Relaxed point defects in Ca3Nb4O12F2 (C2/c)

Each is one defect in a periodic cell, named by the atoms that it adds and removes. Nearby atoms may have rearranged, and its site needn't be the most stable one. Unless it was free, the lattice is the bulk crystal's, which may come from another functional.

F in place of one Nb atom (Ca24F17Nb31O96, charge -2, atomic moments summing to 1.7 μB), loosely relaxed in r2SCAN:
168
Lattice="0 -11.436 0 0.0079 -5.718 -10.4821 17.7481 2.859 0.0796" pbc="T T T"
F 8.938 -14.293 -10.43
F 8.944 -8.573 -10.422
O 6.129 -5.378 -10.384
O 6.126 -11.095 -10.344
O 1.458 -8.194 -10.285
O 16.43 -3.379 -9.952
O 11.513 -11.961 -9.938
O 16.43 -9.086 -9.942
O 11.513 -6.242 -9.944
O 3.654 -15.025 -9.839
O 3.912 -12.177 -9.826
O 3.909 -6.47 -9.801
O 3.653 -9.33 -9.734
Nb 12.695 -13.215 -9.396
Nb 15.278 -10.355 -9.384
Nb 12.697 -7.494 -9.399
Nb 15.274 -4.644 -9.404
Ca 7.533 -12.916 -9.169
Ca 0.048 -10.097 -9.169
Ca 7.528 -7.223 -9.179
Ca 0.032 -15.876 -9.136
Ca 10.18 -10.076 -9.123
Ca 10.167 -4.363 -9.119
Nb 5.095 -4.54 -8.99
Nb 5.076 -10.381 -8.875
Nb 2.447 -13.223 -8.839
Nb 2.534 -7.463 -8.84
O 14.092 -12.223 -8.473
O 13.857 -9.364 -8.473
O 14.093 -6.503 -8.465
O 13.868 -3.654 -8.471
O 6.314 -14.776 -8.384
O 6.239 -9.086 -8.357
O 1.395 -11.825 -8.336
O 1.355 -6.21 -8.285
O 1.258 -14.435 -7.869
F 8.828 -11.456 -7.872
O 11.699 -8.182 -7.874
F 8.816 -5.751 -7.871
O 16.278 -5.352 -7.889
O 11.712 -2.47 -7.866
O 16.236 -11.037 -7.842
F 8.93 -8.57 -7.806
F 8.95 -2.849 -7.802
O 6.079 -11.785 -7.719
O 1.439 -8.913 -7.703
O 6.116 -6.035 -7.706
O 3.753 -13.497 -7.343
O 11.501 -10.916 -7.316
O 16.427 -8.078 -7.336
O 11.508 -5.202 -7.316
O 4.217 -5.117 -7.311
O 16.422 -2.369 -7.31
O 3.895 -10.653 -7.166
O 3.656 -7.822 -7.131
Nb 15.267 -12.531 -6.765
Nb 12.688 -9.666 -6.773
Nb 15.282 -6.814 -6.768
Nb 12.7 -3.958 -6.769
Ca 0.086 -12.774 -6.593
Ca 7.517 -9.948 -6.55
Ca 0.019 -7.104 -6.592
Ca 10.163 -12.793 -6.511
Ca 10.158 -7.075 -6.504
Ca 7.5 -4.215 -6.539
F 2.103 -4.509 -6.366
Nb 4.997 -12.568 -6.251
Nb 2.495 -9.674 -6.259
Nb 5.036 -6.788 -6.187
O 13.862 -7.801 -5.852
O 13.849 -2.09 -5.855
O 14.075 -10.667 -5.846
O 6.269 -8.049 -5.753
O 14.109 -4.944 -5.846
O 1.349 -10.956 -5.695
O 6.209 -2.372 -5.706
O 1.326 -5.359 -5.593
O 16.291 -6.119 -5.253
F 8.813 -11.42 -5.25
O 11.702 -8.972 -5.245
F 8.927 -8.591 -5.181
F 8.814 -5.695 -5.247
O 11.708 -3.269 -5.241
F 8.93 -2.876 -5.188
O 16.214 -0.434 -5.218
O 6.05 -11.066 -5.136
O 1.438 -8.222 -5.121
O 6.057 -5.354 -5.097
O 1.19 -13.875 -4.939
O 11.493 -11.968 -4.7
O 16.416 -9.093 -4.737
O 11.507 -6.243 -4.702
O 16.473 -3.384 -4.71
O 3.845 -12.202 -4.611
O 3.644 -9.338 -4.559
O 3.884 -6.491 -4.532
Nb 15.274 -10.353 -4.154
Nb 12.7 -7.484 -4.153
O 3.656 -3.515 -4.172
Nb 12.692 -1.771 -4.158
Nb 15.306 -4.632 -4.147
Ca 0.053 -10.205 -3.932
Ca 10.154 -10.088 -3.899
Ca 7.517 -7.199 -3.913
Ca 10.163 -4.372 -3.892
Ca 0.076 -4.301 -3.926
Ca 7.524 -1.528 -3.922
Nb 2.406 -1.838 -3.72
Nb 5.048 -10.363 -3.645
Nb 2.461 -7.489 -3.646
Nb 5.035 -4.582 -3.589
O 13.853 -9.354 -3.239
O 14.104 -6.494 -3.225
O 13.88 -3.638 -3.237
O 14.081 -0.766 -3.225
O 6.237 -9.096 -3.126
O 1.327 -6.193 -3.095
O 6.305 -3.378 -3.07
O 1.413 -11.884 -2.989
F 8.803 -11.46 -2.63
F 8.939 -8.561 -2.567
O 11.711 -8.166 -2.622
F 8.827 -5.746 -2.625
O 16.276 -5.316 -2.61
F 8.967 -2.849 -2.561
O 11.72 -2.456 -2.622
O 16.264 0.417 -2.619
O 6.04 -11.829 -2.54
O 1.431 -8.944 -2.542
O 6.066 -6.086 -2.457
O 1.402 -3.176 -2.397
O 16.423 -8.074 -2.086
O 11.515 -5.193 -2.088
O 16.424 -2.334 -2.113
O 11.495 0.531 -2.089
O 3.645 -7.811 -1.979
O 3.915 -10.629 -1.91
O 3.908 -4.948 -1.834
O 3.616 -2.081 -1.82
Nb 12.689 -9.663 -1.544
Nb 15.284 -6.8 -1.519
Nb 12.705 -3.948 -1.543
Nb 15.272 -1.077 -1.538
Ca 7.543 -9.919 -1.309
Ca 10.173 -7.065 -1.265
Ca 0.025 -6.974 -1.319
Ca 7.542 -4.226 -1.295
Ca 0.091 -1.305 -1.316
Ca 10.171 -1.345 -1.272
Nb 2.454 -9.651 -1.051
Nb 5.017 -6.818 -0.992
Nb 2.505 -3.911 -0.978
Nb 5.037 -1.114 -1.028
O 13.865 -7.798 -0.61
O 14.098 -4.946 -0.604
O 13.866 -2.079 -0.611
O 14.084 0.773 -0.61
O 6.201 -8.105 -0.474
O 1.316 -5.18 -0.463
O 6.234 -2.366 -0.477
O 1.322 -10.904 -0.409
O 11.701 -8.979 -0.011
O 1.515 -8.137 0.005
O 16.279 -6.119 0.011
F 8.846 -5.684 -0.007
O 11.711 -3.264 -0.013
O 16.265 -0.403 -0.011
F 8.834 0.036 -0.011

F in place of one Nb atom (Ca24F17Nb31O96, charge -4), loosely relaxed in r2SCAN:
168
Lattice="0 -11.436 0 0.0079 -5.718 -10.4821 17.7481 2.859 0.0796" pbc="T T T"
F 9.078 -14.142 -10.427
F 8.936 -8.5 -10.43
O 1.242 -13.967 -10.341
O 6.079 -11.066 -10.349
O 1.391 -8.278 -10.311
O 16.417 -9.099 -9.979
O 3.757 -6.609 -9.97
O 16.434 -3.395 -9.964
O 3.505 -14.892 -9.941
O 11.516 -11.95 -9.948
O 11.545 -6.231 -9.95
O 3.866 -12.181 -9.764
O 3.606 -9.373 -9.775
Nb 12.706 -13.193 -9.401
Nb 15.283 -10.358 -9.384
Nb 12.709 -7.487 -9.397
Nb 15.291 -4.652 -9.38
Ca 0.076 -15.865 -9.207
Ca 7.593 -12.814 -9.21
Ca 0.111 -10.177 -9.191
Ca 7.469 -7.109 -9.237
Ca 10.156 -10.007 -9.104
Ca 10.179 -4.316 -9.091
Nb 2.467 -13.361 -8.942
Nb 5.031 -10.347 -8.889
Nb 2.524 -7.485 -8.88
F 5.653 -15.13 -8.669
O 7.098 -14.96 -8.686
O 14.104 -12.2 -8.466
O 13.863 -9.359 -8.468
O 14.106 -6.502 -8.459
O 13.886 -3.644 -8.468
O 1.344 -11.997 -8.384
O 6.215 -9.097 -8.313
O 1.343 -6.217 -8.32
F 8.817 -11.389 -7.851
O 11.703 -8.173 -7.87
F 8.935 -5.78 -7.896
F 9.129 -14.226 -7.786
O 6.027 -11.862 -7.807
O 16.262 -11.008 -7.836
F 8.924 -8.557 -7.791
O 16.26 -5.306 -7.827
O 11.773 -2.412 -7.834
O 1.433 -14.7 -7.74
O 1.422 -8.953 -7.716
O 6.276 -6.207 -7.568
O 11.508 -10.897 -7.324
O 16.441 -8.07 -7.34
O 11.542 -5.177 -7.309
O 16.421 -2.342 -7.347
O 3.609 -13.582 -7.169
O 3.883 -10.684 -7.184
O 3.656 -7.859 -7.212
Nb 15.285 -12.511 -6.771
Nb 12.696 -9.654 -6.768
Nb 15.301 -6.81 -6.76
O 3.871 -5.099 -6.792
Nb 12.719 -3.925 -6.765
Ca 0.124 -12.772 -6.573
Ca 0.076 -7.017 -6.567
Ca 7.448 -4.323 -6.622
Ca 10.171 -12.746 -6.498
Ca 7.478 -9.858 -6.506
Ca 10.151 -7.075 -6.506
Nb 5.016 -12.571 -6.31
Nb 2.492 -9.674 -6.267
Nb 5.096 -6.792 -6.317
Nb 2.514 -4 -6.237
O 13.857 -7.797 -5.857
O 14.083 -10.653 -5.838
O 14.101 -4.944 -5.837
O 6.208 -2.412 -5.809
O 13.872 -2.067 -5.842
O 1.33 -10.958 -5.725
O 1.265 -5.23 -5.703
O 6.134 -8.156 -5.575
F 8.819 -5.713 -5.262
F 8.808 -11.392 -5.24
O 6.036 -11.108 -5.198
O 11.694 -8.983 -5.233
F 8.92 -8.574 -5.161
O 16.259 -6.148 -5.208
O 11.719 -3.254 -5.226
F 8.923 -2.878 -5.209
O 16.248 -0.41 -5.222
O 1.424 -8.243 -5.129
O 1.413 -2.555 -5.064
O 6.095 -5.419 -5.047
O 3.817 -12.237 -4.658
O 11.497 -11.944 -4.687
O 16.437 -9.096 -4.733
O 11.498 -6.246 -4.697
O 16.418 -3.382 -4.725
O 3.617 -9.389 -4.556
O 3.608 -3.644 -4.463
O 3.908 -6.537 -4.433
Nb 12.689 -7.491 -4.156
Nb 15.287 -10.345 -4.145
Nb 15.273 -4.638 -4.145
Nb 12.692 -1.754 -4.148
Ca 0.058 -4.401 -3.957
Ca 7.498 -1.545 -3.978
Ca 0.096 -10.139 -3.926
Ca 10.105 -10.078 -3.852
Ca 7.438 -7.252 -3.892
Ca 10.121 -4.367 -3.928
Nb 5.061 -10.402 -3.647
Nb 2.469 -7.512 -3.641
Nb 5.025 -4.686 -3.613
Nb 2.51 -1.788 -3.613
O 13.861 -9.347 -3.236
O 14.082 -6.486 -3.233
O 13.861 -3.628 -3.233
O 14.089 -0.759 -3.223
O 1.33 -11.931 -3.092
O 1.329 -6.198 -3.113
O 6.251 -3.427 -3.143
O 6.279 -9.219 -3.005
O 5.867 -0.589 -2.741
F 8.746 -11.473 -2.617
O 11.719 -8.153 -2.603
F 8.789 -5.731 -2.647
O 16.245 -5.301 -2.597
F 8.945 -2.849 -2.577
O 11.722 -2.412 -2.603
O 16.246 0.433 -2.592
O 1.415 -8.891 -2.476
F 8.939 -8.542 -2.538
O 1.328 -3.204 -2.46
O 6.035 -6.098 -2.444
O 16.422 -8.063 -2.107
O 11.491 -5.152 -2.113
O 16.411 -2.338 -2.117
O 11.488 0.554 -2.083
O 3.86 -10.69 -2.005
O 3.56 -2.162 -1.972
O 3.644 -7.83 -1.949
O 3.875 -4.959 -1.875
Nb 12.7 -9.658 -1.528
Nb 15.276 -6.801 -1.534
Nb 12.693 -3.928 -1.537
Nb 15.281 -1.074 -1.524
Ca 0.06 -7.015 -1.355
Ca 10.177 -6.988 -1.311
Ca 7.487 -4.2 -1.312
Ca 0.091 -1.306 -1.314
Ca 10.145 -1.314 -1.278
Ca 7.532 -9.807 -1.066
Nb 2.523 -9.681 -0.982
Nb 4.971 -6.82 -0.955
Nb 2.453 -3.9 -1.036
Nb 5.126 -1.061 -0.964
O 13.855 -7.794 -0.625
O 14.071 -4.936 -0.605
O 13.859 -2.078 -0.616
O 14.094 0.774 -0.605
O 1.323 -10.962 -0.46
O 6.251 -7.993 -0.468
O 1.326 -5.233 -0.513
O 6.148 -2.506 -0.481
O 6.229 0.119 -0.09
O 11.75 -8.997 0.029
O 16.207 -6.159 0.032
F 8.865 -5.579 -0.031
O 11.705 -3.256 -0.002
O 16.25 -0.439 0.03
F 8.944 0.129 -0.017

F in place of one Nb atom (Ca24F17Nb31O96, charge +3, atomic moments summing to 2.5 μB), loosely relaxed in r2SCAN:
168
Lattice="0 -11.436 0 0.0079 -5.718 -10.4821 17.7481 2.859 0.0796" pbc="T T T"
F 8.941 -14.221 -10.376
O 6.015 -11.127 -10.421
F 8.945 -8.545 -10.41
F 8.875 -5.649 -10.436
O 1.433 -8.225 -10.336
F 6.244 -5.527 -10.285
O 2.089 -14.238 -10.229
O 3.169 -15.036 -10.12
O 3.84 -6.568 -9.962
O 11.535 -11.908 -9.888
O 16.414 -9.031 -9.89
O 11.527 -6.175 -9.883
O 16.396 -3.306 -9.923
O 3.825 -12.298 -9.819
O 3.619 -9.398 -9.803
Nb 12.699 -13.179 -9.358
Nb 12.698 -7.444 -9.363
Nb 15.258 -4.589 -9.36
Ca 7.616 -12.758 -9.251
Nb 15.28 -10.327 -9.346
Ca 7.616 -7.209 -9.216
Ca 10.238 -10.009 -9.093
Ca 17.697 -7.202 -9.088
Ca 10.184 -4.301 -9.072
Ca 17.687 -13.016 -8.984
Nb 5.052 -10.357 -8.926
Nb 2.497 -7.464 -8.899
Nb 2.619 -13.019 -8.509
O 14.108 -12.174 -8.438
O 13.892 -9.324 -8.43
O 14.108 -6.441 -8.449
O 13.848 -3.602 -8.438
O 6.233 -9.139 -8.309
O 1.372 -6.208 -8.264
O 1.27 -11.883 -8.248
O 5.73 -4.677 -8.057
O 5.972 -11.945 -7.866
F 8.776 -11.335 -7.852
O 16.333 -11.092 -7.897
O 5.947 -5.893 -7.861
O 16.317 -5.329 -7.907
O 11.656 -2.452 -7.855
O 1.546 -14.596 -7.776
F 8.697 -14.204 -7.794
F 8.952 -8.445 -7.806
O 11.712 -8.157 -7.85
F 8.658 -5.651 -7.794
O 1.478 -8.953 -7.744
O 11.508 -10.876 -7.294
O 3.77 -10.792 -7.29
O 16.416 -8.053 -7.296
O 11.458 -5.155 -7.283
O 16.378 -2.377 -7.282
O 3.704 -7.819 -7.218
O 3.716 -13.563 -6.992
Nb 15.261 -6.77 -6.771
O 3.809 -5.07 -6.817
Nb 15.25 -12.509 -6.739
Nb 12.704 -9.635 -6.748
Nb 12.675 -3.923 -6.747
Ca 10.17 -12.693 -6.527
Ca 7.633 -9.776 -6.512
Ca 10.215 -7.009 -6.475
Ca 17.641 -9.878 -6.421
Ca 17.706 -4.141 -6.44
Nb 2.443 -9.706 -6.289
Ca 7.685 -4.148 -6.307
Nb 5.184 -12.465 -6.204
Nb 2.468 -3.926 -6.176
Nb 4.785 -6.773 -6.012
O 14.096 -10.654 -5.825
O 6.254 -7.828 -5.794
O 13.889 -7.77 -5.819
O 14.083 -4.929 -5.836
O 13.853 -2.053 -5.819
O 6.377 -2.289 -5.708
O 1.296 -10.924 -5.639
O 1.236 -5.127 -5.641
O 6.002 -10.885 -5.293
O 16.302 -6.013 -5.304
O 16.304 -0.321 -5.285
F 8.788 -11.351 -5.224
O 11.73 -8.93 -5.234
F 8.973 -8.525 -5.154
O 5.93 -5.237 -5.173
O 11.738 -3.246 -5.203
O 1.479 -8.18 -5.139
F 8.841 -5.665 -5.149
F 9.083 -2.84 -5.143
O 1.448 -13.813 -5.043
O 11.481 -11.941 -4.689
O 16.397 -9.051 -4.671
O 11.537 -6.204 -4.668
O 16.389 -3.309 -4.672
O 3.836 -12.172 -4.617
O 3.669 -9.312 -4.604
O 3.846 -6.533 -4.357
O 3.608 -3.568 -4.426
Nb 15.239 -10.335 -4.128
Nb 12.724 -7.454 -4.127
Nb 15.243 -4.596 -4.148
Nb 12.677 -1.736 -4.129
Ca 10.243 -10.03 -3.851
Ca 7.616 -7.21 -3.876
Ca 17.593 -7.237 -3.909
Ca 7.789 -1.517 -3.851
Ca 10.276 -4.366 -3.794
Ca 17.659 -1.479 -3.802
Nb 5.049 -10.284 -3.698
Nb 2.329 -7.512 -3.552
Nb 2.55 -1.771 -3.608
Nb 5.052 -4.616 -3.543
O 13.882 -9.32 -3.193
O 14.122 -6.478 -3.185
O 13.873 -3.612 -3.185
O 14.096 -0.731 -3.218
O 6.303 -9.121 -3.123
O 6.318 -3.446 -3.051
O 5.687 -0.823 -3.099
O 1.248 -6.189 -3.03
O 1.684 -11.653 -2.829
O 16.284 -5.333 -2.669
O 16.296 0.384 -2.66
F 9 -11.421 -2.603
O 11.711 -8.171 -2.625
F 8.817 -5.73 -2.565
O 11.719 -2.46 -2.605
O 1.241 -8.926 -2.501
F 8.95 -8.534 -2.51
O 5.976 -6.201 -2.536
O 1.402 -3.143 -2.47
F 8.999 -2.869 -2.501
O 16.45 -8.058 -2.056
O 6.622 -0.403 -2.066
O 11.584 0.527 -2.056
O 3.58 -7.987 -1.969
O 11.565 -5.189 -2.017
O 16.372 -2.331 -2.05
O 4.125 -10.739 -1.92
O 3.829 -5.005 -1.895
O 3.661 -2.203 -1.946
Nb 2.304 -10.16 -1.505
Nb 12.708 -9.621 -1.502
Nb 15.305 -6.777 -1.487
Nb 12.734 -3.918 -1.49
Nb 15.236 -1.034 -1.506
Ca 7.615 -9.862 -1.207
Ca 10.25 -7.041 -1.236
Ca 7.607 -4.207 -1.245
Ca 17.587 -4.102 -1.223
Ca 10.26 -1.313 -1.221
Ca 17.681 1.512 -1.186
Nb 4.973 -6.918 -1.042
Nb 2.417 -3.96 -1.004
Nb 5.06 -1.176 -0.985
O 13.891 -7.748 -0.56
O 14.147 -4.92 -0.566
O 13.865 -2.039 -0.57
O 14.106 0.806 -0.578
O 6.126 -8.141 -0.359
O 1.292 -5.258 -0.436
O 6.132 -2.492 -0.382
O 1.218 -10.979 -0.342
O 11.688 -8.91 0
O 16.404 -6.014 -0.045
F 8.879 -5.622 0.02
O 11.712 -3.192 0.005
O 16.297 -0.304 -0.043

F in place of one Nb atom (Ca24F17Nb31O96, charge +1, atomic moments summing to 0.9 μB), loosely relaxed in r2SCAN:
168
Lattice="0 -11.436 0 0.0079 -5.718 -10.4821 17.7481 2.859 0.0796" pbc="T T T"
F 9.048 -14.123 -10.389
O 6.049 -11.109 -10.358
F 8.957 -8.524 -10.422
F 8.832 -5.58 -10.436
O 1.662 -14.101 -10.277
O 1.473 -8.231 -10.347
O 2.966 -14.816 -10.004
O 11.531 -11.921 -9.929
O 16.426 -9.064 -9.941
O 3.867 -6.51 -9.861
O 11.516 -6.203 -9.929
O 16.416 -3.338 -9.948
O 3.857 -12.252 -9.767
O 3.676 -9.356 -9.836
Nb 12.7 -13.187 -9.393
Nb 15.279 -10.343 -9.386
Nb 12.697 -7.458 -9.394
Nb 15.274 -4.613 -9.389
Ca 7.625 -12.758 -9.222
Ca 0.025 -15.861 -9.139
Ca 10.223 -10.019 -9.096
Ca 7.644 -7.205 -9.116
Ca 17.714 -7.248 -9.089
Ca 10.229 -4.29 -9.069
F 5.231 -15.427 -8.993
Nb 5.058 -10.353 -8.872
O 6.553 -4.407 -8.883
Nb 2.486 -7.49 -8.844
Nb 2.567 -13.14 -8.623
O 14.108 -12.194 -8.471
O 13.886 -9.347 -8.459
O 14.111 -6.472 -8.472
O 13.875 -3.615 -8.459
O 1.297 -11.92 -8.283
O 6.261 -9.156 -8.272
O 1.35 -6.214 -8.286
O 16.308 -11.074 -7.905
O 11.709 -8.18 -7.882
F 8.927 -5.71 -7.851
O 16.309 -5.34 -7.908
O 11.669 -2.476 -7.893
F 8.76 -14.235 -7.817
O 6.026 -11.908 -7.78
F 8.81 -11.375 -7.846
O 1.46 -8.967 -7.766
F 8.951 -8.531 -7.775
O 1.489 -14.643 -7.714
O 6.312 -6.198 -7.585
O 11.519 -10.905 -7.307
O 16.417 -8.073 -7.312
O 11.549 -5.194 -7.299
O 16.411 -2.369 -7.328
O 3.872 -10.71 -7.187
O 3.68 -7.851 -7.215
O 3.652 -13.528 -7.028
O 3.872 -5.072 -6.865
Nb 15.272 -12.521 -6.775
Nb 12.704 -9.651 -6.771
Nb 15.274 -6.786 -6.777
Nb 12.71 -3.924 -6.763
Ca 10.165 -12.774 -6.523
Ca 7.572 -9.856 -6.467
Ca 17.707 -9.916 -6.451
Ca 10.226 -7.054 -6.474
Ca 7.533 -4.324 -6.549
Ca 17.729 -4.154 -6.445
Nb 2.474 -9.661 -6.274
Nb 5.052 -6.75 -6.291
Nb 5.133 -12.529 -6.194
Nb 2.507 -4.022 -6.211
O 14.095 -10.66 -5.847
O 13.876 -7.779 -5.849
O 14.102 -4.935 -5.843
O 6.279 -2.415 -5.766
O 13.86 -2.061 -5.85
O 1.347 -10.947 -5.695
O 6.144 -8.086 -5.622
O 1.268 -5.222 -5.648
O 11.709 -8.939 -5.256
O 16.303 -6.056 -5.289
O 16.295 -0.357 -5.291
F 8.822 -11.415 -5.233
F 8.929 -8.562 -5.163
O 1.49 -8.193 -5.16
F 8.824 -5.705 -5.231
O 11.708 -3.231 -5.244
F 8.953 -2.894 -5.203
O 1.425 -13.903 -5.079
O 6.109 -11.11 -5.083
O 6.063 -5.349 -5.041
O 11.489 -11.939 -4.702
O 16.406 -9.077 -4.711
O 11.524 -6.213 -4.674
O 16.396 -3.331 -4.695
O 3.655 -9.359 -4.559
O 3.939 -12.234 -4.497
O 3.888 -6.508 -4.48
O 3.613 -3.642 -4.475
Nb 15.254 -10.354 -4.154
Nb 12.678 -1.747 -4.151
Nb 12.714 -7.467 -4.149
Nb 15.26 -4.617 -4.147
Ca 10.194 -10.063 -3.891
Ca 17.69 -7.296 -3.907
Ca 7.517 -7.178 -3.932
Ca 10.185 -4.355 -3.883
Ca 7.645 -1.543 -3.93
Ca 17.721 -1.527 -3.842
Nb 5.031 -10.326 -3.654
Nb 2.472 -7.458 -3.648
Nb 5.027 -4.643 -3.575
Nb 2.465 -1.782 -3.649
O 13.868 -9.345 -3.232
O 14.117 -6.479 -3.221
O 13.861 -3.615 -3.225
O 14.096 -0.75 -3.234
O 1.427 -11.854 -3.008
O 6.253 -9.162 -3.023
O 1.326 -6.201 -3.042
O 6.212 -3.376 -3.034
O 16.285 -5.328 -2.656
O 16.295 0.366 -2.672
F 8.79 -11.398 -2.61
O 1.325 -8.95 -2.566
F 8.992 -8.452 -2.585
O 11.732 -8.153 -2.62
F 8.781 -5.681 -2.609
F 8.943 -2.815 -2.55
O 11.711 -2.422 -2.611
O 6.009 -6.155 -2.466
O 1.409 -3.207 -2.469
O 6.051 -0.498 -2.486
O 16.414 -8.081 -2.095
O 11.521 -5.15 -2.084
O 16.404 -2.362 -2.072
O 11.502 0.553 -2.081
O 3.877 -10.829 -2.014
O 3.62 -7.936 -1.964
O 3.666 -2.265 -2.007
O 3.841 -5.03 -1.877
Nb 12.701 -9.646 -1.533
Nb 15.296 -6.79 -1.52
Nb 12.714 -3.913 -1.526
Nb 15.265 -1.068 -1.534
Nb 2.374 -9.891 -1.305
Ca 10.241 -6.961 -1.297
Ca 7.555 -4.185 -1.264
Ca 17.703 -4.151 -1.253
Ca 10.177 -1.282 -1.255
Ca 7.746 -9.693 -1.229
O 6.284 0.065 -1.164
Ca 17.724 1.505 -1.23
Nb 4.991 -6.881 -0.998
Nb 2.422 -3.997 -1.007
Nb 4.891 -1.343 -0.879
O 13.881 -7.767 -0.596
O 14.114 -4.929 -0.603
O 13.866 -2.054 -0.603
O 14.103 0.787 -0.61
O 1.232 -11.003 -0.475
O 6.215 -8.073 -0.382
O 1.29 -5.272 -0.417
O 6.167 -2.476 -0.292
O 16.358 -6.056 -0.05
O 11.728 -8.951 -0.009
F 8.858 -5.594 0.004
O 11.718 -3.223 -0.005
O 16.297 -0.346 -0.05

F in place of one Nb atom (Ca24F17Nb31O96, charge -1, atomic moments summing to 0.9 μB), loosely relaxed in r2SCAN:
168
Lattice="0 -11.436 0 0.0079 -5.718 -10.4821 17.7481 2.859 0.0796" pbc="T T T"
F 8.897 -14.279 -10.44
F 8.938 -8.574 -10.416
O 6.22 -5.374 -10.429
O 6.14 -11.152 -10.327
O 1.481 -8.171 -10.312
O 11.517 -11.955 -9.928
O 16.41 -9.072 -9.927
O 11.511 -6.234 -9.935
O 16.427 -3.373 -9.947
O 3.606 -14.991 -9.837
O 3.883 -12.151 -9.835
O 3.955 -6.402 -9.817
O 3.674 -9.306 -9.749
Nb 12.694 -13.217 -9.392
Nb 15.266 -10.355 -9.379
Nb 12.692 -7.491 -9.397
Nb 15.271 -4.642 -9.405
Ca 7.554 -12.886 -9.158
Ca 0.026 -10.087 -9.153
Ca 7.541 -7.246 -9.212
Nb 5.204 -4.366 -9.201
Ca 0.016 -15.854 -9.139
Ca 10.201 -10.07 -9.116
Ca 10.149 -4.361 -9.112
Nb 5.081 -10.38 -8.884
Nb 2.561 -7.429 -8.886
Nb 2.415 -13.225 -8.831
O 14.091 -12.222 -8.472
O 13.847 -9.364 -8.471
O 14.088 -6.5 -8.463
O 13.861 -3.659 -8.471
O 6.235 -9.07 -8.366
O 6.392 -14.744 -8.347
O 1.373 -11.823 -8.326
O 1.393 -6.187 -8.304
F 8.836 -11.449 -7.867
O 16.246 -11.052 -7.855
O 11.685 -8.186 -7.877
F 8.691 -5.75 -7.856
O 16.289 -5.364 -7.901
O 11.71 -2.473 -7.864
O 1.28 -14.447 -7.845
F 8.916 -8.558 -7.813
F 8.965 -2.844 -7.787
O 6.088 -11.764 -7.707
O 1.481 -8.888 -7.73
O 5.916 -5.889 -7.662
O 3.779 -13.489 -7.372
O 4.61 -5.174 -7.411
O 11.496 -10.916 -7.308
O 16.42 -8.082 -7.327
O 11.47 -5.198 -7.317
O 16.425 -2.376 -7.319
O 3.896 -10.633 -7.184
O 3.682 -7.753 -7.157
Nb 15.265 -12.54 -6.769
Nb 12.685 -9.665 -6.769
Nb 15.273 -6.814 -6.769
Nb 12.687 -3.969 -6.772
Ca 0.063 -12.786 -6.587
Ca 7.531 -9.97 -6.561
Ca 0.019 -7.087 -6.621
Ca 10.177 -12.793 -6.503
Ca 10.149 -7.071 -6.507
Ca 7.51 -4.173 -6.478
F 2.213 -4.561 -6.385
Nb 2.487 -9.673 -6.273
Nb 4.994 -12.559 -6.25
Nb 4.975 -6.862 -6.034
O 13.857 -7.804 -5.851
O 13.85 -2.101 -5.859
O 14.07 -10.676 -5.849
O 14.102 -4.949 -5.85
O 1.343 -10.943 -5.703
O 6.267 -8.076 -5.72
O 6.205 -2.354 -5.685
O 1.348 -5.336 -5.631
O 16.291 -6.116 -5.259
F 8.804 -11.431 -5.246
O 11.696 -8.967 -5.246
F 8.921 -8.595 -5.188
F 8.811 -5.689 -5.235
O 11.702 -3.269 -5.248
F 8.932 -2.874 -5.169
O 16.218 -0.433 -5.232
O 6.038 -11.042 -5.139
O 1.443 -8.203 -5.144
O 6.045 -5.395 -5.078
O 1.207 -13.888 -4.951
O 11.496 -11.97 -4.7
O 16.407 -9.101 -4.74
O 11.499 -6.242 -4.704
O 16.486 -3.385 -4.724
O 3.835 -12.192 -4.621
O 3.667 -9.303 -4.59
O 3.879 -6.506 -4.442
Nb 15.26 -10.36 -4.157
Nb 12.696 -7.48 -4.155
Nb 15.309 -4.627 -4.156
O 3.693 -3.523 -4.174
Nb 12.697 -1.775 -4.164
Ca 0.011 -10.231 -3.943
Ca 10.17 -10.099 -3.913
Ca 7.559 -7.201 -3.894
Ca 10.179 -4.369 -3.877
Ca 0.062 -4.3 -3.936
Ca 7.536 -1.54 -3.903
Nb 2.407 -1.845 -3.726
Nb 5.048 -10.353 -3.645
Nb 2.394 -7.519 -3.614
Nb 5.032 -4.604 -3.55
O 13.85 -9.358 -3.237
O 14.101 -6.493 -3.227
O 13.882 -3.637 -3.241
O 14.079 -0.765 -3.228
O 6.241 -9.097 -3.104
O 1.294 -6.197 -3.085
O 6.329 -3.421 -3.058
O 1.418 -11.893 -2.992
O 6.019 -11.844 -2.567
F 8.806 -11.464 -2.63
O 1.398 -8.966 -2.556
F 8.961 -8.552 -2.577
O 11.712 -8.166 -2.623
F 8.83 -5.747 -2.611
O 16.274 -5.318 -2.621
O 11.716 -2.465 -2.635
O 16.272 0.402 -2.638
F 8.968 -2.855 -2.543
O 6.066 -6.158 -2.407
O 1.42 -3.196 -2.41
O 16.413 -8.078 -2.083
O 11.52 -5.197 -2.082
O 16.413 -2.338 -2.117
O 11.491 0.53 -2.089
O 3.604 -7.823 -1.958
O 3.914 -10.619 -1.894
O 3.911 -4.969 -1.82
O 3.628 -2.096 -1.835
Nb 12.682 -9.662 -1.541
Nb 15.273 -6.799 -1.522
Nb 12.708 -3.945 -1.545
Nb 15.267 -1.075 -1.539
Ca 7.602 -9.922 -1.35
Ca 10.2 -7.062 -1.254
Ca 7.558 -4.245 -1.276
Ca 10.196 -1.353 -1.271
Ca 0.064 -1.311 -1.323
Ca 17.723 -4.107 -1.216
Nb 2.424 -9.66 -1.056
Nb 4.986 -6.862 -0.962
Nb 2.497 -3.924 -0.974
Nb 5.027 -1.124 -1.049
O 13.86 -7.798 -0.607
O 14.095 -4.943 -0.603
O 13.861 -2.075 -0.612
O 14.083 0.776 -0.611
O 6.234 -2.364 -0.486
O 1.31 -10.918 -0.407
O 1.304 -5.177 -0.446
O 6.022 -8.276 -0.348
O 11.679 -8.97 -0.015
O 1.486 -8.148 0.005
O 16.279 -6.102 -0.003
F 8.86 -5.684 0.004
O 11.701 -3.25 -0.025
O 16.274 -0.389 -0.024
F 8.857 0.024 -0.009
